Relaxed structures from a DFT study of gaseous SeI3; name: selenium triiodide

They can include metastable forms and fragments. An ion may have rearranged or come apart. Learned potentials proposed many of the starting structures.

The neutral form of SeI3 (3 I and 1 Se atoms, doublet), relaxed in ωB97X-D3(BJ):
4
pbc="F F F"
Se 0.432 0.029 -0.391
I -0.658 -2.189 -1.287
I -0.121 2.593 -0.36
I 0.347 -0.433 2.037

The cation of SeI3 (3 I and 1 Se atoms, charge +1, singlet), relaxed in ωB97X-D3(BJ):
4
pbc="F F F"
Se 0.753 -0.07 -0.27
I -0.911 -1.527 -1.365
I -0.267 2.166 -0.489
I 0.424 -0.57 2.124

The anion of SeI3 (3 I and 1 Se atoms, charge -1, singlet), relaxed in ωB97X-D3(BJ):
4
pbc="F F F"
Se -0.133 0.365 -0.345
I 0.5 -1.38 1.314
I 2.353 0.397 -1.563
I -2.72 0.617 0.594
